Relaxed structures from a DFT study of butanal adsorbed on bare Cu2O(111)

They can include metastable forms and reference structures, such as a clean host or a free molecule. Learned potentials proposed many of the starting structures, and made any amorphous part.

A slab (C4Cu64H8O33), relaxed in r2SCAN+rVV10 with the first 48 atoms held:
109
Lattice="11.9648 0 0 -5.9824 10.3618 0 0 0 30" pbc="T T F"
O 3.5 1.739 5
O 9.482 1.739 5
O 0.509 6.92 5
O 6.491 6.92 5
Cu -1.04 2.603 5.627
Cu 4.942 2.603 5.627
Cu -4.031 7.784 5.627
Cu 1.951 7.784 5.627
Cu 3.378 0.077 5.687
Cu 9.361 0.077 5.687
Cu 2.124 2.662 5.716
Cu 8.107 2.662 5.716
Cu 0.387 5.258 5.687
Cu 6.369 5.258 5.687
Cu -0.867 7.843 5.716
Cu 5.116 7.843 5.716
O 0.505 3.472 6.111
O 6.487 3.472 6.111
O -2.486 8.653 6.111
O 3.496 8.653 6.111
Cu -2.011 4.684 6.224
Cu 3.971 4.684 6.224
Cu -5.002 9.865 6.224
Cu 0.98 9.865 6.224
O -0.15 0.395 7.472
O 5.833 0.395 7.472
O -3.141 5.576 7.472
O 2.841 5.576 7.472
Cu 0.05 3.676 7.914
Cu 6.032 3.676 7.914
Cu -2.941 8.857 7.914
Cu 3.041 8.857 7.914
Cu 1.334 1.229 8.211
Cu 4.325 1.218 8.158
Cu 7.316 1.229 8.211
Cu 10.307 1.218 8.158
Cu -1.658 6.41 8.211
Cu 1.334 6.399 8.158
Cu 4.325 6.41 8.211
Cu 7.316 6.399 8.158
Cu 2.772 3.872 8.253
Cu 8.754 3.872 8.253
Cu -0.219 9.053 8.253
Cu 5.763 9.053 8.253
O 2.842 2.11 8.836
O 8.824 2.11 8.836
O -0.149 7.291 8.836
O 5.833 7.291 8.836
O 5.686 3.798 9.734
O -0.128 3.993 9.735
O -3.24 8.991 9.747
O 2.848 9.004 9.757
Cu -1.735 4.707 10.317
Cu 1.279 9.851 10.269
Cu -4.723 9.965 10.313
Cu 5.709 2.067 10.391
Cu -0.122 2.279 10.434
Cu 7.208 4.633 10.395
Cu -3.253 7.247 10.379
Cu -1.729 9.819 10.434
Cu 4.317 9.953 10.385
Cu 4.254 4.72 10.499
Cu 1.363 4.798 10.505
Cu 2.898 7.32 10.544
Cu 2.744 1.99 10.657
Cu 8.993 2.24 10.671
Cu 5.905 7.276 10.664
Cu 0.055 7.436 10.665
O 5.763 0.336 11.034
O -0.209 0.54 11.027
O 8.699 5.509 11.035
O 2.826 5.629 11.304
Cu -2.082 5.992 12.442
Cu 6.984 0.591 12.455
O 2.722 1.879 12.492
O 9.235 2.456 12.506
Cu 5.931 5.324 12.471
O 6.068 7.203 12.49
O 0.37 7.721 12.48
Cu 4.36 2.753 12.573
Cu -5.59 10.129 12.655
Cu 2.833 0.104 12.939
Cu 7.523 2.949 12.92
Cu 1.422 3.138 12.854
Cu -1.274 3.528 12.9
Cu -1.332 8.259 12.935
Cu 4.69 8.337 12.936
Cu 1.897 8.646 12.941
Cu 9.296 0.683 13.016
Cu 3.462 5.218 13.011
Cu 0.254 5.95 12.98
Cu -4.339 8.066 12.95
O 5.86 3.595 13.371
O 0.216 4.27 13.588
O 3.393 9.367 13.646
O -2.869 8.834 13.656
H 7.662 5.394 14.145
O 4.458 5.049 14.564
C 5.3 4.039 14.781
H 4.818 3.106 15.12
C 7.336 5.559 15.187
H 6.713 6.458 15.17
H 7.122 3.477 15.739
C 6.499 4.375 15.654
H -2.825 6.652 15.683
H -2.72 4.915 15.995
C 8.58 5.782 16.036
H 6.106 4.577 16.656
H 8.317 5.954 17.082
